Relaxed point defects in CsK2Ag2H4I4F5 (P-42m)

Each is one defect in a periodic cell, named by the atoms that it adds and removes. Nearby atoms may have rearranged, and its site needn't be the most stable one. Unless it was free, the lattice is the bulk crystal's, which may come from another functional.

O in place of one F atom (Ag8Cs4F19H16I16K8O, charge -1), loosely relaxed in r2SCAN+rVV10:
72
Lattice="6.4018 6.4018 0 -6.4018 6.4018 0 0 0 20.2603" pbc="T T T"
Cs 3.201 3.201 0.008
Cs -0.002 6.402 0.001
Cs 6.4 6.402 -0.001
I -0.009 3.214 2.135
I -3.188 6.393 2.136
I 3.191 6.407 2.136
I 0.006 9.594 2.134
Ag 1.608 1.61 3.832
Ag 4.792 4.796 3.839
Ag -1.583 4.818 3.894
Ag 1.587 7.99 3.889
I -3.2 3.21 5.542
I 3.2 3.207 5.533
I 6.395 6.398 5.487
I -0.007 6.401 5.594
K 0.033 3.128 7.325
K -3.283 6.44 7.323
K 3.284 6.369 7.33
K -0.041 9.695 7.329
F 1.332 1.337 8.738
F -1.854 1.864 8.686
F -4.538 4.546 8.686
F 1.78 4.626 8.725
F -1.39 5.022 8.684
F 5.049 5.057 8.742
F 1.38 7.795 8.686
F -1.779 8.182 8.723
H 2.36 4.047 9.266
H -0.84 5.57 9.28
H 0.833 7.244 9.281
H -2.357 8.763 9.264
H 0.666 0.673 9.441
H -2.357 2.364 9.359
H -4.035 4.04 9.355
H 5.728 5.738 9.456
F 3.201 3.201 10.049
F -0.001 6.403 10.128
O 6.392 6.402 10.135
F -3.201 3.203 10.207
H 5.74 7.056 10.803
H 0.656 12.142 10.818
H -4.032 8.768 10.909
H -2.36 10.439 10.905
H -2.357 4.041 10.995
H 0.835 5.561 10.977
H -0.841 7.237 10.978
H 2.362 8.759 10.993
F -1.778 4.623 11.532
F 5.048 7.749 11.525
F 1.78 8.178 11.53
F 1.336 11.464 11.528
F 1.383 5.01 11.571
F -1.392 7.786 11.572
F -4.536 8.261 11.575
F -1.856 10.94 11.575
K -0.043 3.111 12.929
K -3.287 6.357 12.935
K 3.283 6.439 12.928
K 0.041 9.682 12.934
I 3.185 3.216 14.72
I 0.017 6.382 14.666
I 3.184 9.615 14.732
I 0.019 12.78 14.768
Ag -1.607 1.607 16.441
Ag -4.796 4.795 16.416
Ag 1.586 4.816 16.354
Ag -1.584 7.988 16.38
I 0.005 3.208 18.128
I -3.178 6.417 18.126
I 3.193 6.397 18.128
I -0.014 9.581 18.127
Cs -3.2 3.201 20.252

O in place of one F atom (Ag8Cs4F19H16I16K8O, charge +1), loosely relaxed in r2SCAN+rVV10:
72
Lattice="6.4018 6.4018 0 -6.4018 6.4018 0 0 0 20.2603" pbc="T T T"
I 0.174 9.53 2.121
I 0.146 3.431 2.161
I -3.14 6.482 2.197
I 3.76 6.432 2.633
Ag -1.992 10.182 3.631
Ag 1.936 1.981 3.699
Ag -1.588 4.824 3.9
Ag 1.661 7.931 3.914
I 5.866 6.66 5.005
I -3.322 3.365 5.582
I 0.002 6.436 5.617
I 3.087 3.172 5.913
O -5.805 6.881 6.737
K -0.135 3.231 7.318
H -6.331 6.385 7.402
K -3.156 6.374 7.386
K 3.079 6.469 7.41
K 0.019 9.599 7.379
F 5.363 5.429 8.409
F -4.574 4.602 8.81
F 1.723 4.567 8.808
F -1.369 5.039 8.838
F -1.772 8.207 8.838
F 4.526 8.263 8.772
F 1.334 7.826 8.86
H 5.801 5.855 9.289
H -2.394 2.408 9.405
H 2.292 4.031 9.403
H -4.033 4.064 9.428
H -0.822 5.581 9.448
H -2.343 8.755 9.42
H 0.797 7.27 9.469
F -3.198 3.232 10.248
F 3.162 3.179 10.158
F 6.378 6.413 10.22
F -0.003 6.414 10.284
H -0.829 0.863 11.017
H 4.024 4.027 11.033
H -5.572 5.598 11.023
H -2.331 4.071 11.077
H 0.859 5.546 11.092
H -0.87 7.262 11.106
H -4.054 8.739 11.08
H 2.358 8.768 11.07
F -1.393 1.436 11.588
F -1.761 4.634 11.632
F -5.002 5.036 11.597
F 1.441 4.965 11.616
F -1.447 7.839 11.64
F -4.61 8.171 11.633
F 1.794 8.192 11.619
F -1.791 10.999 11.551
K 0.004 3.19 13.131
K -3.207 6.39 13.146
K 3.241 6.416 13.087
K 0.019 9.635 13.102
I 0.04 6.426 14.723
I -0.008 0.012 14.754
I -3.179 3.182 14.757
I -3.168 9.624 14.751
Ag -1.557 1.633 16.445
Ag -4.744 4.856 16.405
Ag 1.694 4.902 16.437
Ag -1.502 8.069 16.399
I 0.097 3.239 18.109
I -3.102 6.43 18.098
I 0.095 9.641 18.134
I 3.278 6.442 18.224
Cs 0.058 6.45 20.144
Cs -3.104 9.627 20.125
Cs -3.073 3.255 20.217
Cs -6.257 6.46 20.185

O in place of one F atom (Ag8Cs4F19H16I16K8O, atomic moments summing to 0.8 μB), loosely relaxed in r2SCAN+rVV10:
72
Lattice="6.4018 6.4018 0 -6.4018 6.4018 0 0 0 20.2603" pbc="T T T"
I 3.214 6.437 2.134
I 0.032 9.621 2.128
I 0.043 3.247 2.159
I -3.162 6.434 2.153
Ag 4.637 4.641 3.792
Ag 1.618 8.025 3.822
Ag 1.644 1.644 3.879
Ag -1.55 4.852 3.856
I 6.347 6.354 5.38
I -3.181 3.226 5.506
I 3.189 3.191 5.628
I 0.042 6.455 5.555
K -0.052 3.315 7.229
K -3.09 6.353 7.228
K 3.242 6.452 7.284
K 0.044 9.65 7.287
O 0.895 0.898 7.537
H 0.382 0.385 8.186
F 1.806 4.66 8.744
F 5.069 5.08 8.715
F -1.744 8.208 8.744
F -1.825 1.875 8.753
F -4.527 4.578 8.753
F -1.368 5.036 8.807
F 1.411 7.821 8.761
H 2.361 4.081 9.304
H -2.323 8.764 9.304
H -2.351 2.398 9.387
H -4.005 4.052 9.388
H -0.811 5.593 9.391
H 5.571 5.58 9.437
H 0.865 7.271 9.357
F 3.176 3.176 10.092
F 0.03 6.432 10.208
F -3.179 3.223 10.258
F 6.312 6.318 10.28
H 0.87 5.573 11.03
H 5.573 7.21 11.033
H -0.828 7.27 11.03
H -4.043 8.755 10.988
H -2.401 10.397 10.994
H 0.803 11.98 11.032
H -2.326 4.068 11.055
H 2.377 8.773 11.055
F -1.384 1.413 11.599
F -1.754 4.637 11.61
F -4.994 5.021 11.597
F 1.428 4.999 11.593
F -1.401 7.828 11.593
F -4.582 8.212 11.589
F 1.803 8.195 11.6
F -1.859 10.936 11.597
K 0.015 3.195 13.072
K -3.203 6.409 13.071
K 3.227 6.408 13.072
K 0.012 9.625 13.071
I 0.004 0.007 14.739
I -3.186 3.21 14.744
I 0.014 6.415 14.724
I -3.193 9.603 14.766
Ag -1.578 1.61 16.422
Ag -4.786 4.819 16.421
Ag 1.61 4.833 16.432
Ag -1.566 8.009 16.432
I 0.012 3.22 18.121
I -3.185 6.414 18.12
I 3.218 6.426 18.13
I 0.025 9.624 18.128
Cs 3.217 3.218 20.217
Cs 0.018 6.421 20.24
Cs 0.029 0.032 20.258
Cs -3.171 3.232 20.256
